Relaxed crystal structures

CrNbS2 (Pc), relaxed in r2SCAN+rVV10:
{"group": "Pc", "cell": {"a": 6.774, "b": 3.366, "c": 5.844, "beta": 106.79}, "sites": [["Cr", "2a", 0, 0.2091, 0], ["Nb", "2a", 0.4853, 0.2452, 0.1652], ["S", "2a", 0.2408, 0.2599, 0.4155], ["S", "2a", 0.7344, 0.2565, 0.5821]]}

CrNb2S4 (P-3m1), relaxed in r2SCAN+rVV10:
{"group": "P-3m1", "cell": {"a": 3.349, "c": 12.311}, "sites": [["Cr", "1a", 0, 0, 0], ["Nb", "2c", 0, 0, 0.2573], ["S", "2d", "1/3", "2/3", 0.1266], ["S", "2d", "1/3", "2/3", 0.3821]]}

CrTiNb2S4 (P2/c), relaxed in r2SCAN+rVV10:
{"group": "P2/c", "cell": {"a": 12.896, "b": 3.312, "c": 5.743, "beta": 90.06}, "sites": [["Cr", "2e", 0, 0.2148, 0.25], ["Ti", "2f", 0.5, 0.25, 0.25], ["Nb", "4g", 0.2507, 0.249, 0.2494], ["S", "4g", 0.1251, 0.2561, 0.9165], ["S", "4g", 0.3791, 0.2511, 0.9163]]}

MnNbS2 (R3m), relaxed in r2SCAN+rVV10:
{"group": "R3m", "cell": {"a": 3.339, "c": 19.626}, "sites": [["Nb", "3a", 0, 0, 0], ["Mn", "3a", 0, 0, 0.1608], ["S", "3a", 0, 0, 0.75], ["S", "3a", 0, 0, 0.5833]]}

MnNbS2 (R3m), relaxed in r2SCAN:
{"group": "R3m", "cell": {"a": 3.34, "c": 21.145}, "sites": [["Nb", "3a", 0, 0, 0], ["Mn", "3a", 0, 0, 0.8521], ["S", "3a", 0, 0, 0.7403], ["S", "3a", 0, 0, 0.5889]]}

CrNb4S8 (R3m), relaxed in r2SCAN+rVV10:
{"group": "R3m", "cell": {"a": 6.667, "c": 18.187}, "sites": [["Nb", "3a", 0, 0, 0], ["Nb", "9b", 0.5049, 0.4951, 0.0061], ["Cr", "3a", 0, 0, 0.1694], ["S", "3a", 0, 0, 0.7596], ["S", "3a", 0, 0, 0.5854], ["S", "9b", 0.1644, 0.8356, 0.0895], ["S", "9b", 0.1707, 0.8293, 0.9182]]}

MnNb3S6 (P3m1), relaxed in r2SCAN+rVV10:
{"group": "P3m1", "cell": {"a": 3.356, "c": 18.53}, "sites": [["Nb", "1a", 0, 0, 0], ["Nb", "1b", "1/3", "2/3", 0.3469], ["Nb", "1c", "2/3", "1/3", 0.6727], ["Mn", "1a", 0, 0, 0.1718], ["S", "1b", "1/3", "2/3", 0.0869], ["S", "1b", "1/3", "2/3", 0.9168], ["S", "1c", "2/3", "1/3", 0.2581], ["S", "1c", "2/3", "1/3", 0.4294], ["S", "1a", 0, 0, 0.5887], ["S", "1a", 0, 0, 0.7563]]}

Li2CrNb2S6 (P-3m1), relaxed in r2SCAN+rVV10:
{"group": "P-3m1", "cell": {"a": 3.385, "c": 18.399}, "sites": [["Cr", "1a", 0, 0, 0], ["Li", "2c", 0, 0, 0.1646], ["Nb", "2c", 0, 0, 0.3395], ["S", "2d", "1/3", "2/3", 0.0749], ["S", "2d", "2/3", "1/3", 0.2536], ["S", "2d", "2/3", "1/3", 0.4214]]}

Cu2CrNb2S6 (P-3m1), relaxed in r2SCAN+rVV10:
{"group": "P-3m1", "cell": {"a": 3.414, "c": 18.695}, "sites": [["Cr", "1a", 0, 0, 0], ["Cu", "2d", "2/3", "1/3", 0.144], ["Nb", "2c", 0, 0, 0.3433], ["S", "2d", "1/3", "2/3", 0.076], ["S", "2d", "2/3", "1/3", 0.2608], ["S", "2d", "2/3", "1/3", 0.4231]]}
